Relaxed structures: P63mc CdS(0001)A on P-3m1 CaZn2As2(0001)

4 cells of CdS(0001)A on 4 of CaZn2As2(0001), with [1-210] along [11-20]; the film is strained by −0.4% and −0.4% in the plane and +0.4% along its normal. The learned potential PET-MAD placed the film on the substrate, for up to three pairs of terminations. DFT then relaxed up to 6 Å on each side of the interface, with the rest of the substrate held and the rest of the film rigid, and the same atoms of each slab alone.

The interface (32 As, 16 Ca, 28 Cd, 28 S and 32 Zn atoms), relaxed in r2SCAN+rVV10:
136
Lattice="8.2672 0 0 -4.1336 7.1596 0 0 0 64" pbc="T T F"
Zn 2.067 1.195 7.116
Zn 6.2 1.195 7.116
Zn 0 4.774 7.116
Zn 4.134 4.774 7.116
As -0.003 2.387 7.489
As 4.131 2.387 7.489
As -2.07 5.967 7.489
As 2.064 5.967 7.489
Ca 0.002 0.005 9.429
Ca 4.136 0.005 9.429
Ca -2.064 3.585 9.429
Ca 2.069 3.585 9.429
As 2.067 1.193 11.23
As 6.2 1.193 11.23
As 0 4.773 11.23
As 4.133 4.773 11.23
Zn 0 2.386 11.997
Zn 4.134 2.386 11.997
Zn -2.067 5.966 11.997
Zn 2.067 5.966 11.997
Zn 2.067 1.193 13.812
Zn 6.2 1.193 13.812
Zn 0 4.773 13.812
Zn 4.134 4.773 13.812
As 0 2.386 14.584
As 4.134 2.386 14.584
As -2.067 5.966 14.584
As 2.067 5.966 14.584
Ca 0 0 16.386
Ca 4.134 0 16.386
Ca -2.067 3.58 16.386
Ca 2.067 3.58 16.386
As 2.067 1.193 18.188
As 6.2 1.193 18.188
As 0 4.773 18.188
As 4.134 4.773 18.188
Zn 0 2.386 18.96
Zn 4.134 2.386 18.96
Zn -2.067 5.966 18.96
Zn 2.067 5.966 18.96
Zn 2.067 1.193 20.774
Zn 6.2 1.193 20.774
Zn 0 4.773 20.774
Zn 4.134 4.773 20.774
As 0 2.386 21.547
As 4.134 2.386 21.547
As -2.067 5.966 21.547
As 2.067 5.966 21.547
Ca 0 0 23.349
Ca 4.134 0 23.349
Ca -2.067 3.58 23.349
Ca 2.067 3.58 23.349
As 2.067 1.193 25.151
As 6.2 1.193 25.151
As 0 4.773 25.151
As 4.134 4.773 25.151
Zn 0 2.386 25.923
Zn 4.134 2.386 25.923
Zn -2.067 5.966 25.923
Zn 2.067 5.966 25.923
Zn 2.067 1.193 27.737
Zn 6.2 1.193 27.737
Zn 0 4.773 27.737
Zn 4.134 4.773 27.737
As -0.005 2.397 28.486
As 4.151 2.393 28.514
As -2.056 5.944 28.518
As 2.067 5.959 28.502
Ca 4.115 7.143 30.229
Ca 2.079 3.606 30.27
Ca 0.035 7.154 30.291
Ca -2.06 3.567 30.416
As 2.006 1.23 31.696
As 6.259 1.151 32.181
As 0.062 4.704 32.447
Zn 0.062 2.295 32.53
As 4.277 4.722 32.663
Zn 2.165 5.936 32.681
Zn 4.045 2.187 32.79
Zn -1.898 6.215 32.832
S 3.638 0.432 34.293
Cd -0.121 4.844 35.349
Cd 4.068 4.801 35.4
Cd 5.834 1.114 35.71
Cd 1.984 1.194 36.006
S -0.215 2.362 36.277
S 1.986 5.856 36.416
S -2.193 5.822 36.548
S 4.03 2.613 36.689
Cd -0.143 2.358 38.896
Cd 1.95 5.899 38.973
Cd -2.196 5.888 39.05
Cd 4.02 2.348 39.153
S 1.941 1.145 39.868
S 6.075 1.145 39.868
S -0.126 4.725 39.868
S 4.008 4.725 39.868
Cd 1.941 1.145 42.405
Cd 6.074 1.145 42.405
Cd -0.126 4.725 42.405
Cd 4.008 4.725 42.405
S -0.126 2.338 43.261
S 4.008 2.338 43.261
S -2.193 5.918 43.261
S 1.941 5.918 43.261
Cd -0.126 2.338 45.798
Cd 4.008 2.338 45.798
Cd -2.193 5.918 45.798
Cd 1.941 5.918 45.798
S 1.941 1.145 46.655
S 6.075 1.145 46.655
S -0.126 4.725 46.655
S 4.008 4.725 46.655
Cd 1.941 1.145 49.191
Cd 6.074 1.145 49.191
Cd -0.126 4.725 49.191
Cd 4.008 4.725 49.191
S -0.126 2.338 50.048
S 4.008 2.338 50.048
S -2.193 5.918 50.048
S 1.941 5.918 50.048
Cd -0.134 2.331 52.586
Cd 4.001 2.342 52.587
Cd -2.21 5.908 52.587
Cd 1.941 5.907 52.586
S 1.928 1.143 53.439
S 6.072 1.142 53.437
S -0.134 4.713 53.435
S 4 4.72 53.383
Cd 2.31 0.913 55.929
Cd 5.681 0.912 55.928
Cd 3.999 4.716 55.945
Cd -0.134 5.155 55.924
S 3.996 2.384 56.916
S -2.247 5.878 56.917
S 1.979 5.877 56.92

The strained slab of P63mc CdS(0001)A alone (28 Cd and 28 S atoms), relaxed in r2SCAN+rVV10:
56
Lattice="8.2672 0 0 -4.1336 7.1596 0 0 0 36" pbc="T T F"
S 1.943 3.541 6.494
Cd 1.94 1.394 7.972
Cd 0.085 4.613 7.971
Cd 3.8 4.615 7.975
S -2.188 5.925 8.579
Cd 6.07 1.16 9.001
S -0.111 2.354 9.18
S 3.987 2.358 9.186
S 1.943 5.914 9.177
Cd -2.192 5.922 11.287
Cd -0.102 2.357 11.685
Cd 3.983 2.356 11.691
Cd 1.94 5.894 11.683
S 1.939 1.15 12.438
S 6.072 1.15 12.438
S -0.128 4.73 12.438
S 4.006 4.73 12.438
Cd 1.939 1.15 14.974
Cd 6.072 1.15 14.974
Cd -0.128 4.73 14.974
Cd 4.005 4.73 14.974
S -0.128 2.344 15.831
S 4.005 2.344 15.831
S -2.195 5.923 15.831
S 1.939 5.923 15.831
Cd -0.128 2.343 18.367
Cd 4.005 2.343 18.367
Cd -2.195 5.923 18.367
Cd 1.939 5.923 18.367
S 1.939 1.15 19.224
S 6.072 1.15 19.224
S -0.128 4.73 19.224
S 4.006 4.73 19.224
Cd 1.939 1.15 21.761
Cd 6.072 1.15 21.761
Cd -0.128 4.73 21.761
Cd 4.005 4.73 21.761
S -0.128 2.344 22.617
S 4.005 2.344 22.617
S -2.195 5.923 22.617
S 1.939 5.923 22.617
Cd -0.136 2.336 25.156
Cd 3.998 2.347 25.156
Cd -2.212 5.913 25.156
Cd 1.938 5.912 25.156
S 1.926 1.148 26.008
S 6.07 1.147 26.007
S -0.137 4.718 26.004
S 3.997 4.725 25.953
Cd 2.308 0.918 28.498
Cd 5.678 0.917 28.498
Cd 3.997 4.721 28.515
Cd -0.136 5.16 28.494
S 3.994 2.389 29.485
S -2.249 5.883 29.487
S 1.977 5.882 29.49
